Relaxed crystal structures

ZnAl2S4 (P21), relaxed in r2SCAN:
{"group": "P2_1", "cell": {"a": 7.539, "b": 6.108, "c": 6.422, "beta": 90.51}, "sites": [["Zn", "2a", 0.6341, 0, 0.0941], ["Al", "2a", 0.1198, 0.008, 0.0965], ["Al", "2a", 0.3672, 0.0124, 0.5594], ["S", "2a", 0.6303, 0.3929, 0.0927], ["S", "2a", 0.1193, 0.3804, 0.0825], ["S", "2a", 0.3727, 0.385, 0.5645], ["S", "2a", 0.8708, 0.3797, 0.5876]]}

ZnB2S4 (P21), relaxed in r2SCAN:
{"group": "P2_1", "cell": {"a": 7.051, "b": 5.565, "c": 5.667, "beta": 91.7}, "sites": [["Zn", "2a", 0.6438, 0, 0.0965], ["B", "2a", 0.1211, 0.0042, 0.0795], ["B", "2a", 0.3718, 0.0036, 0.5462], ["S", "2a", 0.6509, 0.4164, 0.1115], ["S", "2a", 0.0931, 0.3571, 0.0811], ["S", "2a", 0.3879, 0.3576, 0.5274], ["S", "2a", 0.8479, 0.3871, 0.6121]]}

ZnAl2S4 (P1), relaxed in r2SCAN:
{"group": "P1", "cell": {"a": 7.402, "b": 7.455, "c": 7.087, "alpha": 75.09, "beta": 120.74, "gamma": 119.45}, "sites": [["Zn", "1a", 0.5, 0, 0], ["Zn", "1a", 0.0024, 0.489, 0.0224], ["Al", "1a", 0.4921, 0.496, 0.0133], ["Al", "1a", 0.5734, 0.6493, 0.5229], ["Al", "1a", 0.5727, 0.1646, 0.534], ["Al", "1a", 0.1146, 0.1706, 0.535], ["S", "1a", 0.1928, -0.0045, 0.405], ["S", "1a", 0.6978, -0.0011, 0.4064], ["S", "1a", 0.1859, 0.4992, 0.4095], ["S", "1a", 0.6946, 0.4971, 0.3955], ["S", "1a", 0.7666, 0.6637, 0.8923], ["S", "1a", 0.2756, 0.6633, 0.8974], ["S", "1a", 0.7873, 0.1586, 0.8952], ["S", "1a", 0.2659, 0.1641, 0.9052]]}

ZnAl2S4 (Pmm2), relaxed in r2SCAN:
{"group": "Pmm2", "cell": {"a": 3.677, "b": 7.359, "c": 5.423}, "sites": [["Zn", "1a", 0, 0, 0], ["Al", "2h", 0.5, 0.2678, 0.5148], ["S", "1c", 0.5, 0, 0.274], ["S", "1d", 0.5, 0.5, 0.2637], ["S", "2g", 0, 0.2576, 0.7618]]}

CdAl2S4 (P21), relaxed in r2SCAN:
{"group": "P2_1", "cell": {"a": 7.889, "b": 6.26, "c": 6.486, "beta": 91.02}, "sites": [["Cd", "2a", 0.6455, 0, 0.0977], ["Al", "2a", 0.12, 0.0068, 0.0915], ["Al", "2a", 0.3671, 0.0089, 0.5529], ["S", "2a", 0.6407, 0.4149, 0.0985], ["S", "2a", 0.1013, 0.3697, 0.0912], ["S", "2a", 0.3786, 0.3722, 0.5365], ["S", "2a", 0.8586, 0.3742, 0.5976]]}
